Relaxed structures from a DFT study of HBr adsorbed on hydroxylated α-Al2O3(0001), with 15.3 bridging OH per nm²

They can include metastable forms and reference structures, such as a clean host or a free molecule. Learned potentials proposed many of the starting structures, and made any amorphous part.

A slab (Al49BrH22O84), relaxed in r2SCAN+rVV10 with the first 35 atoms held:
156
Lattice="12.5758 0 0 -6.2879 10.891 0 0 0 24" pbc="T T F"
Al 0.001 0 5
Al 8.085 1.556 5
Al 3.594 3.112 5
Al -0.897 4.668 5
Al 7.187 6.224 5
Al 2.696 7.78 5
Al -1.796 9.335 5
O 11.002 0.59 5.137
O 1.299 1.069 5.137
O 3.871 1.453 5.137
O 6.511 2.146 5.137
O 9.383 2.625 5.137
O -0.621 3.009 5.137
O 2.019 3.702 5.137
O 4.892 4.181 5.137
O 7.464 4.565 5.137
O -2.472 5.258 5.137
O 0.401 5.737 5.137
O 2.972 6.121 5.137
O 5.612 6.814 5.137
O -4.091 7.293 5.137
O -1.519 7.677 5.137
O 1.121 8.369 5.137
O 3.994 8.848 5.137
O 6.565 9.233 5.137
O -3.37 9.925 5.137
O -0.498 10.404 5.137
O 2.074 10.789 5.137
Al 5.391 1.038 6.002
Al 0.899 2.594 6.002
Al 8.984 4.149 6.002
Al 4.492 5.705 6.002
Al 0.001 7.261 6.002
Al -4.49 8.817 6.002
Al 3.594 10.373 6.002
Al 2.697 0.519 6.279
Al 10.778 2.076 6.282
Al 6.291 3.632 6.278
Al 1.796 5.189 6.282
Al -2.694 6.742 6.282
Al 5.389 8.296 6.281
Al 0.899 9.853 6.28
O 4.276 0.066 7.278
O 6.792 0.559 7.276
O 9.601 0.93 7.278
O -0.21 1.619 7.291
O 2.296 2.112 7.286
O 5.111 2.49 7.271
O 7.87 3.176 7.278
O 10.383 3.67 7.277
O 0.614 4.043 7.281
O 3.375 4.734 7.279
O 5.89 5.227 7.273
O 8.697 5.599 7.274
O -1.117 6.29 7.281
O 1.396 6.782 7.277
O 4.203 7.157 7.277
O 6.967 7.852 7.283
O -3.095 8.343 7.278
O -0.285 8.712 7.277
O 2.48 9.4 7.281
O 4.995 9.89 7.283
O -4.778 10.272 7.283
Al 3.602 3.117 8.143
Al 7.185 6.223 8.148
Al -1.793 9.334 8.149
Al 6.288 10.884 8.145
Al 8.091 1.556 8.152
Al -0.901 4.668 8.155
Al 2.69 7.775 8.155
Al 5.407 1.036 8.598
Al 0.895 2.599 8.617
Al 8.979 4.153 8.612
Al 4.485 5.711 8.611
Al -0.011 7.263 8.618
Al -4.494 8.808 8.616
Al 3.583 10.367 8.613
O 3.891 1.698 9.438
O 8.357 0.119 9.463
O 11.186 0.48 9.461
O 1.129 0.958 9.513
O 6.698 2.031 9.461
O 9.195 2.518 9.461
O -0.625 3.231 9.464
O 2.203 3.588 9.473
O 4.705 4.079 9.46
O 7.456 4.779 9.459
O -2.296 5.147 9.468
O 0.21 5.63 9.465
O 2.964 6.345 9.462
O 5.789 6.699 9.455
O 8.288 7.174 9.452
O -1.539 7.904 9.462
O 1.301 8.258 9.466
O 3.811 8.744 9.472
O 6.581 9.467 9.503
O -3.207 9.835 9.462
O -0.688 10.296 9.456
Al 2.768 0.557 10.312
Al 10.765 2.087 10.388
Al 6.29 3.618 10.39
Al 1.79 5.192 10.394
Al -2.713 6.741 10.42
Al 5.389 8.283 10.404
Al 0.894 9.85 10.398
Al 12.507 0.02 10.705
Al 8.061 1.57 10.726
Al 3.579 3.164 10.718
Al -0.928 4.701 10.728
Al 7.151 6.212 10.71
Al 2.668 7.801 10.731
Al -1.819 9.339 10.72
O -3.008 8.257 11.535
O 6.922 0.446 11.598
H 4.832 0.583 11.632
O 9.606 1.095 11.56
O -0.424 1.554 11.613
O 2.494 1.988 11.627
H 0.269 2.237 11.613
O 5.107 2.647 11.56
O 7.657 3.089 11.623
O 10.515 3.562 11.593
O 0.614 4.198 11.566
O 3.163 4.664 11.626
O 6.017 5.091 11.591
O 8.683 5.779 11.587
O -1.34 6.212 11.621
O 1.534 6.668 11.603
O 4.206 7.321 11.57
O 6.729 7.717 11.607
O -0.286 8.878 11.563
O 2.264 9.322 11.626
O 5.157 9.774 11.626
O -2.225 10.88 11.578
H 8.401 3.713 11.664
H 3.908 5.289 11.658
H -0.613 6.852 11.679
H 7.546 8.214 11.739
H 3.013 9.939 11.66
O -4.826 10.601 11.835
H 1.457 0.539 12.345
H 3.016 1.7 12.385
H 7.257 0.175 12.456
H 9.78 1.311 12.476
H 5.294 2.89 12.466
H -1.743 3.321 12.465
H 0.785 4.433 12.478
H 6.374 4.861 12.452
H 8.825 6.069 12.492
H 1.887 6.409 12.456
H 4.4 7.535 12.483
H -3.01 8.217 12.506
H -0.15 9.066 12.491
H 5.516 9.522 12.483
H -4.607 9.9 12.617
Br -4.331 9.031 14.3

A slab (Al49BrH22O84), relaxed in r2SCAN+rVV10 with the first 35 atoms held:
156
Lattice="12.5758 0 0 -6.2879 10.891 0 0 0 24" pbc="T T F"
Al 0.001 0 5
Al 8.085 1.556 5
Al 3.594 3.112 5
Al -0.897 4.668 5
Al 7.187 6.224 5
Al 2.696 7.78 5
Al -1.796 9.335 5
O 11.002 0.59 5.137
O 1.299 1.069 5.137
O 3.871 1.453 5.137
O 6.511 2.146 5.137
O 9.383 2.625 5.137
O -0.621 3.009 5.137
O 2.019 3.702 5.137
O 4.892 4.181 5.137
O 7.464 4.565 5.137
O -2.472 5.258 5.137
O 0.401 5.737 5.137
O 2.972 6.121 5.137
O 5.612 6.814 5.137
O -4.091 7.293 5.137
O -1.519 7.677 5.137
O 1.121 8.369 5.137
O 3.994 8.848 5.137
O 6.565 9.233 5.137
O -3.37 9.925 5.137
O -0.498 10.404 5.137
O 2.074 10.789 5.137
Al 5.391 1.038 6.002
Al 0.899 2.594 6.002
Al 8.984 4.149 6.002
Al 4.492 5.705 6.002
Al 0.001 7.261 6.002
Al -4.49 8.817 6.002
Al 3.594 10.373 6.002
Al 2.696 0.52 6.281
Al 10.779 2.075 6.281
Al 6.289 3.631 6.28
Al 1.797 5.188 6.282
Al -2.694 6.742 6.281
Al 5.39 8.298 6.281
Al 0.899 9.854 6.281
O 4.274 0.065 7.282
O 6.789 0.558 7.277
O 9.599 0.932 7.278
O -0.214 1.621 7.283
O 2.297 2.115 7.28
O 5.107 2.489 7.277
O 7.869 3.176 7.279
O 10.382 3.67 7.277
O 0.615 4.045 7.28
O 3.376 4.733 7.28
O 5.891 5.227 7.276
O 8.698 5.6 7.276
O -1.115 6.289 7.281
O 1.398 6.782 7.278
O 4.207 7.157 7.278
O 6.969 7.848 7.282
O -3.093 8.341 7.28
O -0.283 8.712 7.278
O 2.48 9.4 7.281
O 4.995 9.893 7.281
O -4.775 10.27 7.281
Al 0.003 0 8.148
Al 3.597 3.111 8.15
Al 7.187 6.223 8.149
Al 8.087 1.554 8.151
Al -0.898 4.667 8.153
Al 2.695 7.777 8.153
Al -1.793 9.334 8.15
Al 5.391 1.038 8.609
Al 0.897 2.598 8.614
Al 8.98 4.15 8.611
Al 4.488 5.707 8.611
Al -0.004 7.262 8.614
Al -4.493 8.815 8.612
Al 3.589 10.371 8.612
O 8.359 0.119 9.463
O 11.188 0.478 9.463
O 1.12 0.967 9.482
O 3.874 1.683 9.459
O 6.695 2.032 9.465
O 9.196 2.518 9.463
O -0.624 3.233 9.463
O 2.204 3.59 9.472
O 4.707 4.077 9.463
O 7.46 4.784 9.46
O -2.291 5.146 9.466
O 0.213 5.632 9.467
O 2.969 6.345 9.463
O 5.793 6.701 9.462
O 8.295 7.182 9.459
O -1.528 7.903 9.461
O 1.304 8.257 9.467
O 3.811 8.744 9.468
O 6.577 9.461 9.484
O -3.202 9.822 9.479
O -0.686 10.296 9.461
Al 2.718 0.532 10.379
Al 10.774 2.078 10.386
Al 6.292 3.624 10.389
Al 1.796 5.189 10.391
Al -2.7 6.739 10.394
Al 5.392 8.292 10.395
Al 0.899 9.85 10.392
Al 12.54 0.017 10.71
Al 8.062 1.572 10.724
Al 3.579 3.147 10.721
Al -0.923 4.694 10.725
Al 7.158 6.228 10.715
Al 2.674 7.799 10.726
Al -1.816 9.352 10.719
O 6.932 0.443 11.604
H 4.84 0.59 11.639
O 9.605 1.097 11.563
O -0.425 1.55 11.618
O 2.482 2.006 11.638
H 0.291 2.208 11.626
O 5.116 2.655 11.565
O 7.662 3.094 11.625
O -2.053 3.56 11.601
O 0.618 4.205 11.567
O 3.17 4.662 11.625
O 6.032 5.104 11.602
O 8.698 5.772 11.571
O -1.332 6.214 11.623
O 1.544 6.668 11.606
O 4.216 7.324 11.571
O 6.76 7.75 11.614
O -2.98 8.239 11.569
H 7.558 8.299 11.638
O -0.282 8.875 11.565
O 2.27 9.32 11.627
O 5.147 9.778 11.614
O -2.211 10.878 11.61
H 8.414 3.71 11.652
H 3.918 5.283 11.653
H -0.589 6.84 11.66
H 3.021 9.936 11.654
O -4.797 10.548 11.715
H 1.451 0.385 12.349
H 7.298 0.166 12.447
H 2.963 1.716 12.421
H 6.408 4.843 12.446
H 1.917 6.394 12.447
H 9.78 1.329 12.474
H 5.293 2.902 12.472
H -1.696 3.293 12.45
H 0.793 4.442 12.477
H 8.857 6.025 12.481
H 4.388 7.571 12.479
H -2.726 8.034 12.473
H -0.128 9.105 12.481
H 5.538 9.515 12.452
H -4.394 9.677 13.041
Br -4.214 9.215 14.451

A slab (Al49BrH22O84), relaxed in r2SCAN+rVV10 with the first 35 atoms held:
156
Lattice="12.5758 0 0 -6.2879 10.891 0 0 0 24" pbc="T T F"
Al 0.001 0 5
Al 8.085 1.556 5
Al 3.594 3.112 5
Al -0.897 4.668 5
Al 7.187 6.224 5
Al 2.696 7.78 5
Al -1.796 9.335 5
O 11.002 0.59 5.137
O 1.299 1.069 5.137
O 3.871 1.453 5.137
O 6.511 2.146 5.137
O 9.383 2.625 5.137
O -0.621 3.009 5.137
O 2.019 3.702 5.137
O 4.892 4.181 5.137
O 7.464 4.565 5.137
O -2.472 5.258 5.137
O 0.401 5.737 5.137
O 2.972 6.121 5.137
O 5.612 6.814 5.137
O -4.091 7.293 5.137
O -1.519 7.677 5.137
O 1.121 8.369 5.137
O 3.994 8.848 5.137
O 6.565 9.233 5.137
O -3.37 9.925 5.137
O -0.498 10.404 5.137
O 2.074 10.789 5.137
Al 5.391 1.038 6.002
Al 0.899 2.594 6.002
Al 8.984 4.149 6.002
Al 4.492 5.705 6.002
Al 0.001 7.261 6.002
Al -4.49 8.817 6.002
Al 3.594 10.373 6.002
Al 2.695 0.519 6.28
Al 10.78 2.075 6.281
Al 6.289 3.631 6.281
Al 1.797 5.187 6.281
Al -2.694 6.742 6.281
Al 5.39 8.299 6.281
Al 0.899 9.854 6.28
O 4.275 0.066 7.28
O 6.789 0.559 7.278
O 9.598 0.933 7.279
O -0.216 1.621 7.28
O 2.297 2.115 7.278
O 5.106 2.489 7.279
O 7.868 3.177 7.281
O 10.382 3.671 7.278
O 0.615 4.045 7.279
O 3.377 4.733 7.281
O 5.891 5.227 7.278
O 8.699 5.601 7.279
O -1.114 6.289 7.28
O 1.399 6.783 7.278
O 4.208 7.156 7.279
O 6.97 7.845 7.281
O -3.092 8.338 7.277
O -0.283 8.712 7.278
O 2.479 9.401 7.281
O 4.992 9.894 7.278
O -4.775 10.268 7.279
Al -1.795 9.334 8.147
Al 8.086 1.555 8.151
Al 3.594 3.111 8.151
Al -0.897 4.666 8.151
Al 7.188 6.222 8.152
Al 2.696 7.778 8.151
Al -6.287 10.89 8.151
Al 5.387 1.038 8.61
Al 0.895 2.595 8.611
Al 8.98 4.15 8.612
Al 4.489 5.706 8.612
Al -0.002 7.261 8.611
Al -4.494 8.817 8.612
Al 3.591 10.373 8.612
O 8.36 0.121 9.464
O 11.186 0.478 9.468
O 1.111 0.964 9.465
O 3.867 1.676 9.463
O 6.694 2.034 9.467
O 9.196 2.52 9.466
O -0.623 3.233 9.463
O 2.203 3.59 9.467
O 4.705 4.075 9.467
O 7.462 4.788 9.464
O -2.289 5.146 9.468
O 0.213 5.632 9.466
O 2.97 6.344 9.464
O 5.796 6.701 9.468
O 8.298 7.188 9.467
O -1.522 7.899 9.462
O 1.305 8.257 9.468
O 3.807 8.744 9.466
O 6.564 9.456 9.464
O -3.187 9.814 9.466
O -0.683 10.298 9.463
Al 2.692 0.519 10.385
Al 10.78 2.073 10.387
Al 6.289 3.629 10.388
Al 1.797 5.185 10.387
Al -2.695 6.741 10.389
Al 5.391 8.297 10.387
Al 0.901 9.852 10.388
Al 12.554 0.02 10.723
Al 8.063 1.576 10.723
Al 3.571 3.132 10.723
Al -0.921 4.689 10.722
Al 7.163 6.243 10.723
Al 2.673 7.8 10.723
Al -1.815 9.35 10.712
O 6.934 0.445 11.607
H 4.834 0.61 11.621
O 9.604 1.098 11.567
O -0.423 1.542 11.628
O 2.442 2.001 11.605
H 0.331 2.156 11.647
O 5.112 2.652 11.565
O 7.661 3.096 11.629
O -2.046 3.555 11.61
O 0.62 4.212 11.568
O 3.17 4.653 11.629
O 6.038 5.11 11.609
O 8.705 5.769 11.57
O -1.323 6.21 11.628
O 1.548 6.667 11.61
O 4.214 7.323 11.568
O 6.763 7.765 11.629
O -2.943 8.229 11.607
O -0.278 8.879 11.567
O 2.271 9.321 11.629
O 5.143 9.778 11.612
O -4.767 10.439 11.57
O -2.206 10.882 11.611
H 8.415 3.711 11.651
H 3.923 5.267 11.651
H -0.571 6.825 11.651
H 7.517 8.379 11.652
H 3.023 9.937 11.651
H 7.311 0.164 12.443
H -1.649 3.269 12.436
H 6.429 4.823 12.438
H 1.945 6.381 12.436
H -2.563 7.956 12.445
H 5.541 9.492 12.437
H 9.772 1.355 12.473
H 2.797 1.739 12.457
H 5.282 2.888 12.477
H 0.786 4.473 12.473
H 8.873 6.029 12.475
H 4.382 7.584 12.473
H -0.115 9.124 12.477
H -4.616 10.69 12.482
Br -2.458 10.569 14.406
H -2.618 10.476 15.823

A slab (Al49BrH22O84), relaxed in r2SCAN+rVV10 with the first 35 atoms held:
156
Lattice="12.5758 0 0 -6.2879 10.891 0 0 0 24" pbc="T T F"
Al 0.001 0 5
Al 8.085 1.556 5
Al 3.594 3.112 5
Al -0.897 4.668 5
Al 7.187 6.224 5
Al 2.696 7.78 5
Al -1.796 9.335 5
O 11.002 0.59 5.137
O 1.299 1.069 5.137
O 3.871 1.453 5.137
O 6.511 2.146 5.137
O 9.383 2.625 5.137
O -0.621 3.009 5.137
O 2.019 3.702 5.137
O 4.892 4.181 5.137
O 7.464 4.565 5.137
O -2.472 5.258 5.137
O 0.401 5.737 5.137
O 2.972 6.121 5.137
O 5.612 6.814 5.137
O -4.091 7.293 5.137
O -1.519 7.677 5.137
O 1.121 8.369 5.137
O 3.994 8.848 5.137
O 6.565 9.233 5.137
O -3.37 9.925 5.137
O -0.498 10.404 5.137
O 2.074 10.789 5.137
Al 5.391 1.038 6.002
Al 0.899 2.594 6.002
Al 8.984 4.149 6.002
Al 4.492 5.705 6.002
Al 0.001 7.261 6.002
Al -4.49 8.817 6.002
Al 3.594 10.373 6.002
Al 2.699 0.519 6.28
Al 10.778 2.076 6.279
Al 6.288 3.631 6.28
Al 1.797 5.188 6.283
Al -2.693 6.743 6.281
Al 5.39 8.296 6.281
Al 0.899 9.853 6.282
O 4.276 0.064 7.281
O 6.788 0.558 7.276
O 9.601 0.933 7.282
O -0.215 1.621 7.28
O 2.296 2.113 7.281
O 5.105 2.488 7.278
O 7.865 3.179 7.274
O 10.383 3.671 7.276
O 0.613 4.043 7.281
O 3.376 4.732 7.281
O 5.889 5.228 7.277
O 8.697 5.602 7.277
O -1.113 6.289 7.28
O 1.4 6.781 7.28
O 4.207 7.157 7.279
O 6.971 7.846 7.28
O -3.091 8.339 7.278
O -0.282 8.711 7.279
O 2.481 9.4 7.282
O 4.993 9.897 7.281
O -4.773 10.27 7.28
Al 0.004 0 8.133
Al 8.078 1.556 8.149
Al 3.597 3.111 8.153
Al -0.899 4.67 8.155
Al 7.183 6.223 8.153
Al 2.696 7.778 8.156
Al -1.79 9.332 8.154
Al 5.388 1.035 8.614
Al 0.901 2.597 8.606
Al 8.973 4.162 8.603
Al 4.488 5.705 8.614
Al 0.001 7.258 8.617
Al -4.485 8.81 8.61
Al 3.59 10.374 8.617
O 9.177 2.524 9.437
O 8.361 0.121 9.462
O 11.202 0.493 9.483
O 1.11 0.965 9.483
O 3.867 1.676 9.464
O 6.692 2.028 9.465
O -0.623 3.215 9.468
O 2.203 3.588 9.469
O 4.706 4.073 9.464
O 7.458 4.79 9.458
O -2.284 5.144 9.458
O 0.216 5.622 9.47
O 2.972 6.346 9.467
O 5.795 6.701 9.468
O 8.3 7.184 9.465
O -1.519 7.898 9.464
O 1.307 8.257 9.469
O 3.813 8.747 9.471
O 6.561 9.448 9.454
O -3.184 9.812 9.466
O -0.682 10.297 9.468
Al 10.723 2.102 10.333
Al 2.715 0.515 10.393
Al 6.292 3.624 10.389
Al 1.802 5.185 10.399
Al -2.69 6.736 10.391
Al 5.387 8.286 10.401
Al 0.903 9.852 10.398
Al 8.066 1.568 10.731
Al 3.577 3.135 10.725
Al -0.917 4.683 10.736
Al 7.166 6.238 10.726
Al 2.671 7.8 10.731
Al -1.813 9.35 10.727
Al 6.297 10.856 10.68
O 9.637 1.123 11.545
O 6.946 0.443 11.615
O -0.292 1.575 11.644
O 2.434 2.005 11.603
H 0.471 2.21 11.615
O 5.113 2.65 11.566
O 7.661 3.096 11.612
O -2.042 3.537 11.56
H 8.412 3.712 11.642
O 0.627 4.191 11.568
O 3.173 4.652 11.626
O 6.036 5.109 11.604
O 8.709 5.763 11.562
O -1.322 6.204 11.626
O 1.542 6.664 11.606
O 4.215 7.336 11.576
O 6.761 7.763 11.622
O -2.946 8.222 11.606
O -0.274 8.878 11.57
O 2.273 9.322 11.626
O 5.153 9.81 11.608
O -4.755 10.431 11.558
O -2.216 10.877 11.625
H 4.825 0.599 11.658
H 3.928 5.263 11.659
H -0.57 6.819 11.66
H 7.522 8.367 11.653
H 3.02 9.942 11.663
H 6.401 4.835 12.448
H -2.58 7.944 12.449
H 7.314 0.183 12.464
H 9.789 1.327 12.485
H 2.78 1.745 12.46
H 5.293 2.875 12.478
H 10.656 3.323 12.499
H 0.761 4.392 12.495
H 8.889 5.967 12.479
H 1.89 6.395 12.459
H 4.381 7.562 12.491
H -0.1 9.112 12.482
H 5.469 9.563 12.48
H -4.574 10.595 12.482
H -0.644 1.585 12.627
Br 11.118 1.863 14.368

A slab (Al49BrH22O84), relaxed in r2SCAN+rVV10 with the first 35 atoms held:
156
Lattice="12.5758 0 0 -6.2879 10.891 0 0 0 24" pbc="T T F"
Al 0.001 0 5
Al 8.085 1.556 5
Al 3.594 3.112 5
Al -0.897 4.668 5
Al 7.187 6.224 5
Al 2.696 7.78 5
Al -1.796 9.335 5
O 11.002 0.59 5.137
O 1.299 1.069 5.137
O 3.871 1.453 5.137
O 6.511 2.146 5.137
O 9.383 2.625 5.137
O -0.621 3.009 5.137
O 2.019 3.702 5.137
O 4.892 4.181 5.137
O 7.464 4.565 5.137
O -2.472 5.258 5.137
O 0.401 5.737 5.137
O 2.972 6.121 5.137
O 5.612 6.814 5.137
O -4.091 7.293 5.137
O -1.519 7.677 5.137
O 1.121 8.369 5.137
O 3.994 8.848 5.137
O 6.565 9.233 5.137
O -3.37 9.925 5.137
O -0.498 10.404 5.137
O 2.074 10.789 5.137
Al 5.391 1.038 6.002
Al 0.899 2.594 6.002
Al 8.984 4.149 6.002
Al 4.492 5.705 6.002
Al 0.001 7.261 6.002
Al -4.49 8.817 6.002
Al 3.594 10.373 6.002
Al 2.694 0.521 6.278
Al 10.78 2.075 6.28
Al 6.289 3.632 6.282
Al 1.798 5.187 6.28
Al -2.695 6.74 6.281
Al 5.391 8.297 6.282
Al 0.902 9.854 6.279
O 4.277 0.065 7.28
O 6.787 0.557 7.282
O 9.596 0.931 7.277
O -0.219 1.622 7.273
O 2.299 2.115 7.276
O 5.105 2.486 7.281
O 7.868 3.176 7.281
O 10.38 3.672 7.277
O 0.613 4.046 7.277
O 3.379 4.733 7.279
O 5.891 5.225 7.28
O 8.699 5.601 7.279
O -1.113 6.29 7.28
O 1.4 6.783 7.278
O 4.21 7.155 7.279
O 6.973 7.844 7.282
O -3.092 8.341 7.281
O -0.281 8.714 7.28
O 2.479 9.399 7.281
O 4.992 9.892 7.276
O -4.771 10.267 7.282
Al 12.57 0 8.149
Al -1.792 9.335 8.134
Al 8.089 1.555 8.153
Al 3.592 3.114 8.154
Al -0.902 4.667 8.154
Al 7.188 6.222 8.156
Al 2.701 7.776 8.154
Al 5.393 1.04 8.606
Al 0.889 2.606 8.603
Al 8.98 4.149 8.614
Al 4.493 5.702 8.616
Al 0.007 7.254 8.61
Al -4.494 8.817 8.617
Al 3.592 10.37 8.614
O 1.093 0.967 9.437
O 8.359 0.119 9.464
O 11.184 0.472 9.465
O 3.869 1.659 9.467
O 6.695 2.032 9.469
O 9.198 2.516 9.464
O -0.627 3.233 9.458
O 2.209 3.588 9.457
O 4.708 4.066 9.47
O 7.464 4.789 9.467
O -2.289 5.144 9.468
O 0.215 5.628 9.466
O 2.972 6.341 9.464
O 5.8 6.7 9.469
O 8.305 7.19 9.471
O -1.523 7.891 9.454
O 1.308 8.255 9.466
O 3.81 8.74 9.468
O 6.565 9.456 9.463
O -3.17 9.828 9.483
O -0.687 10.299 9.483
Al 2.639 0.545 10.332
Al 10.784 2.068 10.389
Al 6.294 3.628 10.399
Al 1.802 5.179 10.391
Al -2.696 6.729 10.401
Al 5.395 8.296 10.398
Al 0.919 9.85 10.393
Al 12.558 0.011 10.731
Al 8.07 1.578 10.725
Al 3.575 3.126 10.736
Al -0.917 4.681 10.727
Al 7.164 6.243 10.731
Al 2.679 7.793 10.728
Al -1.787 9.3 10.682
O -4.735 10.458 11.546
O 4.202 0.017 11.647
O 6.925 0.449 11.601
H 4.965 0.653 11.618
O 9.605 1.092 11.564
O -0.422 1.54 11.612
O 2.451 1.98 11.56
H 0.328 2.156 11.641
O 5.12 2.635 11.568
O 7.665 3.095 11.626
O -2.049 3.552 11.604
O 0.626 4.204 11.56
O 3.169 4.647 11.627
O 6.035 5.107 11.606
O 8.707 5.779 11.576
O -1.323 6.206 11.623
O 1.545 6.665 11.605
O 4.218 7.32 11.569
O 6.765 7.765 11.627
O -2.931 8.254 11.608
O -0.262 8.874 11.557
O 2.275 9.319 11.626
O 5.149 9.777 11.615
H 8.42 3.707 11.658
H 3.921 5.262 11.66
H -0.562 6.809 11.654
H 7.511 8.386 11.665
H 3.028 9.933 11.659
H 7.261 0.191 12.463
H 9.79 1.306 12.478
H 2.572 1.763 12.499
H 5.252 2.838 12.495
H -1.69 3.279 12.451
H 0.815 4.392 12.479
H 6.383 4.836 12.458
H 8.878 5.999 12.491
H 1.904 6.387 12.451
H 4.395 7.547 12.482
H -2.621 8.007 12.483
H -0.077 9.025 12.483
H 5.515 9.517 12.464
H -4.585 10.668 12.485
H 3.848 0.028 12.628
Br 3.032 0.32 14.369

A slab (Al49BrH22O84), relaxed in r2SCAN+rVV10 with the first 35 atoms held:
156
Lattice="12.5758 0 0 -6.2879 10.891 0 0 0 24" pbc="T T F"
Al 0.001 0 5
Al 8.085 1.556 5
Al 3.594 3.112 5
Al -0.897 4.668 5
Al 7.187 6.224 5
Al 2.696 7.78 5
Al -1.796 9.335 5
O 11.002 0.59 5.137
O 1.299 1.069 5.137
O 3.871 1.453 5.137
O 6.511 2.146 5.137
O 9.383 2.625 5.137
O -0.621 3.009 5.137
O 2.019 3.702 5.137
O 4.892 4.181 5.137
O 7.464 4.565 5.137
O -2.472 5.258 5.137
O 0.401 5.737 5.137
O 2.972 6.121 5.137
O 5.612 6.814 5.137
O -4.091 7.293 5.137
O -1.519 7.677 5.137
O 1.121 8.369 5.137
O 3.994 8.848 5.137
O 6.565 9.233 5.137
O -3.37 9.925 5.137
O -0.498 10.404 5.137
O 2.074 10.789 5.137
Al 5.391 1.038 6.002
Al 0.899 2.594 6.002
Al 8.984 4.149 6.002
Al 4.492 5.705 6.002
Al 0.001 7.261 6.002
Al -4.49 8.817 6.002
Al 3.594 10.373 6.002
Al 2.694 0.52 6.279
Al 10.779 2.075 6.28
Al 6.29 3.632 6.283
Al 1.797 5.188 6.28
Al -2.694 6.74 6.281
Al 5.391 8.297 6.282
Al 0.901 9.855 6.28
O 4.274 0.069 7.281
O 6.786 0.559 7.28
O 9.598 0.931 7.277
O -0.217 1.62 7.273
O 2.299 2.117 7.278
O 5.102 2.488 7.282
O 7.869 3.175 7.281
O 10.383 3.669 7.276
O 0.611 4.045 7.279
O 3.376 4.736 7.281
O 5.891 5.225 7.278
O 8.701 5.599 7.279
O -1.114 6.289 7.278
O 1.399 6.784 7.279
O 4.209 7.155 7.279
O 6.976 7.842 7.282
O -3.089 8.341 7.282
O -0.283 8.715 7.28
O 2.479 9.4 7.28
O 4.994 9.891 7.273
O -4.769 10.266 7.283
Al -1.792 9.34 8.139
Al 6.285 10.887 8.145
Al 8.088 1.554 8.156
Al 3.591 3.118 8.154
Al -0.904 4.669 8.155
Al 7.191 6.218 8.155
Al 2.699 7.78 8.153
Al 5.39 1.047 8.608
Al 0.892 2.602 8.601
Al 8.982 4.142 8.616
Al 4.491 5.707 8.615
Al 0.007 7.258 8.608
Al -4.483 8.81 8.618
Al 3.591 10.37 8.611
O 1.098 0.963 9.442
O 8.36 0.128 9.457
O 11.19 0.459 9.463
O 3.863 1.669 9.476
O 6.693 2.039 9.467
O 9.203 2.513 9.468
O -0.623 3.211 9.463
O 2.2 3.595 9.463
O 4.706 4.071 9.464
O 7.465 4.786 9.465
O -2.284 5.127 9.468
O 0.207 5.63 9.465
O 2.966 6.356 9.466
O 5.803 6.696 9.467
O 8.314 7.183 9.472
O -1.519 7.88 9.457
O 1.304 8.268 9.468
O 3.819 8.74 9.46
O 6.572 9.444 9.461
O -3.165 9.82 9.486
O -0.694 10.305 9.476
Al 2.651 0.543 10.331
Al 10.788 2.043 10.395
Al 6.291 3.631 10.403
Al 1.79 5.213 10.384
Al -2.682 6.713 10.402
Al 5.4 8.279 10.398
Al 0.914 9.881 10.394
Al 8.072 1.588 10.734
Al 3.574 3.154 10.731
Al -0.908 4.628 10.729
Al 7.176 6.236 10.73
Al 2.692 7.824 10.724
Al -1.764 9.279 10.692
Al 6.274 10.861 10.721
O -4.719 10.465 11.545
O 4.199 0.028 11.628
O 6.9 0.484 11.579
H 5.012 0.605 11.604
O 9.607 1.078 11.564
O -0.422 1.483 11.626
O 2.401 2.038 11.584
O 5.102 2.66 11.571
O 7.665 3.105 11.627
O 10.548 3.509 11.612
O 0.644 4.349 11.616
O 3.164 4.691 11.599
O 6.035 5.114 11.6
H 3.917 5.303 11.644
O 8.716 5.764 11.574
O -1.337 6.149 11.627
O 1.485 6.755 11.602
O 4.212 7.313 11.569
O 6.774 7.755 11.625
O -2.905 8.232 11.617
O -0.246 9.002 11.619
O 2.292 9.351 11.6
O 5.154 9.751 11.61
H 3.034 9.977 11.643
H 0.41 1.971 11.65
H 8.409 3.729 11.66
H -0.494 6.612 11.696
H 7.522 8.373 11.668
H 0.184 8.188 11.897
H 1.067 3.563 11.968
H 7.131 0.136 12.444
H 1.755 6.374 12.444
H 9.776 1.294 12.481
H 2.601 1.776 12.506
H 5.24 2.838 12.503
H -1.67 3.273 12.471
H 6.361 4.849 12.462
H 8.887 5.99 12.489
H 4.377 7.542 12.483
H -2.575 8.004 12.49
H 5.508 9.502 12.468
H -4.572 10.67 12.487
H 3.867 0.042 12.616
Br 3.005 0.429 14.334
